Relaxed structures: Fm-3m RbH(100) on Pm-3m SrTiO3(100)

4 cells of RbH(100) on 5 of SrTiO3(100), with [01-1] along [012]; the film is strained by +3.5% and +3.5% in the plane and −0.7% along its normal. The learned potential PET-MAD placed the film on the substrate, for up to three pairs of terminations. DFT then relaxed up to 6 Å on each side of the interface, with the rest of the substrate held and the rest of the film rigid, and the same atoms of each slab alone.

The interface (28 H, 75 O, 28 Rb, 25 Sr and 25 Ti atoms), relaxed in r2SCAN+rVV10:
181
Lattice="3.902 7.804 0 -7.804 3.902 0 0 0 51.2" pbc="T T F"
O -1.954 1.948 6.88
O -5.856 5.85 6.88
O -1.954 5.85 6.88
O 1.948 5.85 6.88
O -1.954 9.752 6.88
Sr -7.8 3.904 7.089
Sr -3.898 3.904 7.089
Sr 0.004 3.904 7.089
Sr -3.898 7.806 7.089
Sr 0.004 7.806 7.089
O -0.001 1.949 8.826
Ti -1.95 1.952 8.781
O -5.854 3.9 8.825
O -1.952 3.9 8.825
O 1.95 3.9 8.825
Ti -5.852 5.854 8.781
O -3.903 5.851 8.826
Ti -1.95 5.854 8.781
O -0.001 5.851 8.826
Ti 1.952 5.854 8.781
O -1.952 7.802 8.825
O 1.95 7.802 8.825
O -3.903 9.753 8.826
Ti -1.95 9.756 8.781
O -0.001 9.753 8.826
O -1.952 1.949 10.792
Sr -7.802 3.903 10.834
Sr -3.9 3.903 10.834
Sr 0.002 3.903 10.834
O -5.854 5.851 10.792
O -1.952 5.851 10.792
O 1.95 5.851 10.792
Sr -3.9 7.805 10.834
Sr 0.002 7.805 10.834
O -1.952 9.753 10.792
O -3.902 1.951 12.727
Ti -1.951 1.951 12.727
O 0 1.951 12.727
O -5.853 3.902 12.727
O -1.951 3.902 12.727
O 1.951 3.902 12.727
Ti -5.853 5.853 12.727
O -3.902 5.853 12.727
Ti -1.951 5.853 12.727
O 0 5.853 12.727
Ti 1.951 5.853 12.727
O -1.951 7.804 12.727
O 1.951 7.804 12.727
O -3.902 9.755 12.727
Ti -1.951 9.755 12.727
Sr 0 0 14.678
O -1.951 1.951 14.678
Sr -3.902 3.902 14.678
Sr 0 3.902 14.678
O -5.853 5.853 14.678
O -1.951 5.853 14.678
O 1.951 5.853 14.678
Sr -3.902 7.804 14.678
Sr 0 7.804 14.678
O -1.951 9.755 14.678
O -3.902 1.951 16.629
Ti -1.951 1.951 16.629
O 0 1.951 16.629
O -5.853 3.902 16.629
O -1.951 3.902 16.629
O 1.951 3.902 16.629
Ti -5.853 5.853 16.629
O -3.902 5.853 16.629
Ti -1.951 5.853 16.629
O 0 5.853 16.629
Ti 1.951 5.853 16.629
O -1.951 7.804 16.629
O 1.951 7.804 16.629
O -3.902 9.755 16.629
Ti -1.951 9.755 16.629
Sr 0 0 18.58
O -1.951 1.951 18.58
Sr -3.902 3.902 18.58
Sr 0 3.902 18.58
O -5.853 5.853 18.58
O -1.951 5.853 18.58
O 1.951 5.853 18.58
Sr -3.902 7.804 18.58
Sr 0 7.804 18.58
O -1.951 9.755 18.58
O 0.018 1.941 20.543
Ti -1.979 1.987 20.534
O -5.843 3.885 20.542
O -1.931 3.902 20.514
O -3.881 5.835 20.507
O 0.003 5.846 20.513
Ti -5.877 5.877 20.535
Ti -1.978 5.882 20.463
Ti 1.92 5.884 20.532
O -5.842 7.794 20.523
O -1.944 7.785 20.502
O 1.962 7.797 20.547
O 0.013 9.747 20.515
Ti -1.981 9.778 20.539
O -3.9 9.742 20.55
Sr -0.037 0.045 22.549
O -1.948 1.984 22.473
Sr -3.965 3.907 22.518
Sr 0.006 3.914 22.508
O -5.777 5.846 22.474
O -1.935 5.848 22.46
O 1.908 5.812 22.486
Sr -3.966 7.846 22.513
Sr -0.007 7.874 22.519
O -1.901 9.678 22.471
Ti -1.987 5.902 24.245
O -3.861 1.96 24.438
Ti -2.009 2.034 24.423
O 0.025 1.965 24.351
O -5.839 3.864 24.369
Ti -5.949 5.912 24.417
Ti 1.909 5.949 24.418
O -5.837 7.767 24.439
O 1.943 7.791 24.381
O -3.896 9.714 24.356
Ti -2.053 9.828 24.416
O -1.919 3.919 24.503
O -3.835 5.82 24.512
O 0.002 5.836 24.531
O -1.913 7.75 24.493
H -1.938 2.01 26.332
H -1.939 9.69 26.306
H 2.004 5.838 26.36
H -5.902 5.854 26.357
Rb -4.093 3.881 26.54
Rb -3.912 7.814 26.521
Rb 0.155 7.877 26.549
Rb 0.005 3.902 26.554
Rb -6.778 5.601 29.264
Rb 2.792 6.031 29.293
H -3.871 6.69 29.434
H -0.108 4.915 29.455
H -5.748 2.934 29.662
H 1.726 8.679 29.661
Rb -2.817 3.723 29.76
Rb -1.179 7.881 29.762
H 0.93 1.908 32.512
H -2.972 3.859 32.512
Rb -0.045 4.835 32.512
H 2.881 5.81 32.512
Rb -3.947 6.786 32.512
H -1.021 7.761 32.512
Rb 1.906 8.737 32.512
Rb -1.996 10.688 32.512
Rb 0.93 1.908 35.472
Rb -2.972 3.859 35.472
H -0.045 4.835 35.472
Rb 2.881 5.81 35.472
H -3.947 6.786 35.472
Rb -1.021 7.761 35.472
H 1.906 8.737 35.472
H -1.996 10.688 35.472
H 0.93 1.908 38.432
H -2.972 3.859 38.432
Rb -0.045 4.835 38.432
H 2.881 5.81 38.432
Rb -3.947 6.786 38.432
H -1.021 7.761 38.432
Rb 1.906 8.737 38.432
Rb -1.996 10.688 38.432
Rb 0.942 1.917 41.394
Rb -2.96 3.868 41.394
H -0.05 4.832 41.408
Rb 2.893 5.819 41.394
H -3.952 6.783 41.408
Rb -1.01 7.77 41.394
H 1.901 8.734 41.408
H -2.001 10.685 41.408
H 0.927 1.899 44.269
H -2.975 3.85 44.269
H 2.878 5.801 44.269
H -1.024 7.752 44.269
Rb -0.046 4.833 44.354
Rb -3.948 6.784 44.354
Rb 1.905 8.735 44.354
Rb -1.997 10.686 44.354

The strained slab of Fm-3m RbH(100) alone (28 H and 28 Rb atoms), relaxed in r2SCAN+rVV10:
56
Lattice="3.902 7.804 0 -7.804 3.902 0 0 0 32" pbc="T T F"
Rb -0.042 4.848 7.118
Rb -3.944 6.799 7.118
Rb 1.909 8.75 7.118
Rb -1.993 10.701 7.118
H 0.933 1.917 7.184
H -2.969 3.868 7.184
H 2.884 5.819 7.184
H -1.018 7.77 7.184
Rb 0.935 1.924 10.084
Rb -2.967 3.875 10.084
H -0.04 4.847 10.064
Rb 2.886 5.826 10.084
H -3.942 6.798 10.064
Rb -1.016 7.777 10.084
H 1.911 8.749 10.064
H -1.991 10.7 10.064
H 0.936 1.923 13.04
H -2.966 3.874 13.04
Rb -0.039 4.85 13.04
H 2.887 5.825 13.04
Rb -3.941 6.801 13.04
H -1.015 7.776 13.04
Rb 1.912 8.751 13.04
Rb -1.99 10.703 13.04
Rb 0.936 1.923 16
Rb -2.966 3.874 16
H -0.039 4.85 16
Rb 2.887 5.825 16
H -3.941 6.801 16
Rb -1.015 7.776 16
H 1.912 8.751 16
H -1.99 10.703 16
H 0.936 1.923 18.96
H -2.966 3.874 18.96
Rb -0.039 4.85 18.96
H 2.887 5.825 18.96
Rb -3.941 6.801 18.96
H -1.015 7.776 18.96
Rb 1.912 8.751 18.96
Rb -1.99 10.703 18.96
Rb 0.947 1.932 21.922
Rb -2.955 3.883 21.922
H -0.044 4.846 21.936
Rb 2.898 5.834 21.922
H -3.946 6.797 21.936
Rb -1.004 7.785 21.922
H 1.907 8.748 21.936
H -1.995 10.699 21.936
H 0.933 1.914 24.797
H -2.969 3.865 24.797
H 2.884 5.816 24.797
H -1.018 7.767 24.797
Rb -0.04 4.847 24.882
Rb -3.942 6.798 24.882
Rb 1.911 8.749 24.882
Rb -1.991 10.7 24.882

The interface (28 H, 75 O, 28 Rb, 25 Sr and 25 Ti atoms), relaxed in r2SCAN+rVV10:
181
Lattice="3.902 7.804 0 -7.804 3.902 0 0 0 51.2" pbc="T T F"
O -3.856 1.98 6.684
O 0.046 1.979 6.684
O -5.815 3.937 6.677
O -1.913 3.937 6.677
O -3.856 5.881 6.684
O 0.046 5.881 6.684
O -5.815 7.839 6.677
O -1.913 7.839 6.677
O 1.989 7.839 6.677
O -3.856 9.783 6.684
Ti -2.012 1.904 6.771
Ti -5.914 5.806 6.771
Ti -2.012 5.806 6.771
Ti 1.89 5.806 6.771
Ti -2.012 9.708 6.771
Sr -3.937 3.886 8.511
Sr -0.035 3.886 8.511
Sr -3.937 7.787 8.511
Sr -0.035 7.787 8.511
Sr 3.867 7.787 8.511
O -1.932 1.957 8.612
O -5.834 5.859 8.612
O -1.932 5.859 8.612
O 1.97 5.859 8.612
O -1.932 9.761 8.612
Ti -1.994 1.948 10.579
O -3.88 1.952 10.562
O 0.022 1.952 10.562
O -5.825 3.902 10.563
O -1.923 3.902 10.563
Ti -5.896 5.85 10.579
Ti -1.994 5.85 10.579
Ti 1.908 5.85 10.579
O -3.88 5.854 10.562
O 0.022 5.854 10.562
O -5.825 7.804 10.563
O -1.923 7.804 10.563
O 1.979 7.804 10.563
O -3.88 9.756 10.562
Ti -1.994 9.752 10.579
Sr 0 0 12.501
O -1.951 1.951 12.501
Sr -3.902 3.902 12.501
Sr 0 3.902 12.501
O -5.853 5.853 12.501
O -1.951 5.853 12.501
O 1.951 5.853 12.501
Sr -3.902 7.804 12.501
Sr 0 7.804 12.501
O -1.951 9.755 12.501
O -3.902 1.951 14.452
Ti -1.951 1.951 14.452
O 0 1.951 14.452
O -5.853 3.902 14.452
O -1.951 3.902 14.452
O 1.951 3.902 14.452
Ti -5.853 5.853 14.452
O -3.902 5.853 14.452
Ti -1.951 5.853 14.452
O 0 5.853 14.452
Ti 1.951 5.853 14.452
O -1.951 7.804 14.452
O 1.951 7.804 14.452
O -3.902 9.755 14.452
Ti -1.951 9.755 14.452
Sr 0 0 16.403
O -1.951 1.951 16.403
Sr -3.902 3.902 16.403
Sr 0 3.902 16.403
O -5.853 5.853 16.403
O -1.951 5.853 16.403
O 1.951 5.853 16.403
Sr -3.902 7.804 16.403
Sr 0 7.804 16.403
O -1.951 9.755 16.403
O -3.902 1.951 18.354
Ti -1.951 1.951 18.354
O 0 1.951 18.354
O -5.853 3.902 18.354
O -1.951 3.902 18.354
O 1.951 3.902 18.354
Ti -5.853 5.853 18.354
O -3.902 5.853 18.354
Ti -1.951 5.853 18.354
O 0 5.853 18.354
Ti 1.951 5.853 18.354
O -1.951 7.804 18.354
O 1.951 7.804 18.354
O -3.902 9.755 18.354
Ti -1.951 9.755 18.354
Sr -3.901 7.798 20.246
O -1.953 1.946 20.305
Sr -3.895 3.905 20.261
Sr -0.004 3.901 20.263
O -5.864 5.843 20.298
O -1.932 5.845 20.287
O 1.935 5.861 20.301
Sr -0.003 7.801 20.261
Sr 3.895 7.804 20.257
O -1.938 9.776 20.297
O 1.947 3.902 22.241
O -3.904 5.855 22.207
O -1.948 7.812 22.208
O -3.907 9.759 22.215
O 0.008 1.945 22.266
O -3.904 1.961 22.289
Ti -1.953 1.951 22.308
O -5.852 3.902 22.282
O -1.942 3.904 22.257
Ti -5.86 5.842 22.285
Ti -1.949 5.844 22.297
O 0.005 5.854 22.285
Ti 1.941 5.857 22.291
O 1.943 7.803 22.275
Ti -1.953 9.758 22.278
Sr -3.901 7.787 23.894
Sr -3.869 3.923 24.046
Sr -0.052 7.818 24.044
Sr 3.882 7.785 24.015
Sr 0.022 3.906 24.052
O -1.918 1.966 24.213
O 2 5.823 24.233
O -5.797 5.88 24.222
O -2.003 5.901 24.181
O -2.026 9.702 24.208
H -3.915 3.765 26.666
H 0.284 3.814 26.748
H 3.863 7.773 26.696
H -0.057 8.046 26.664
Rb -1.832 2.11 26.913
Rb -5.711 5.663 26.925
Rb -2.159 9.621 26.853
Rb 1.625 6.07 26.969
Rb -2.415 5.336 29.245
H -3.551 8.387 29.364
H -5.409 4.546 29.787
Rb 3.525 7.489 29.788
Rb -0.314 9.257 29.757
H -1.477 2.475 29.858
Rb 1.3 3.59 29.853
H 0.636 6.439 29.851
Rb -1.441 2.535 32.682
H 1.486 3.511 32.682
Rb -5.343 4.486 32.682
H -2.416 5.462 32.682
Rb 0.51 6.437 32.682
H 3.437 7.413 32.682
Rb -3.392 8.388 32.682
H -0.465 9.364 32.682
H -1.441 2.535 35.642
Rb 1.486 3.511 35.642
H -5.343 4.486 35.642
Rb -2.416 5.462 35.642
H 0.51 6.437 35.642
Rb 3.437 7.413 35.642
H -3.392 8.388 35.642
Rb -0.465 9.364 35.642
Rb -1.441 2.535 38.602
H 1.486 3.511 38.602
Rb -5.343 4.486 38.602
H -2.416 5.462 38.602
Rb 0.51 6.437 38.602
H 3.437 7.413 38.602
Rb -3.392 8.388 38.602
H -0.465 9.364 38.602
H -1.446 2.532 41.578
Rb 1.497 3.52 41.564
H -5.348 4.483 41.578
Rb -2.405 5.471 41.564
H 0.505 6.434 41.578
Rb 3.448 7.422 41.564
H -3.397 8.385 41.578
Rb -0.454 9.373 41.564
H 1.483 3.502 44.439
H -2.419 5.453 44.439
H 3.434 7.404 44.439
H -0.468 9.355 44.439
Rb -1.442 2.533 44.525
Rb -5.344 4.484 44.525
Rb 0.509 6.435 44.525
Rb -3.393 8.386 44.525
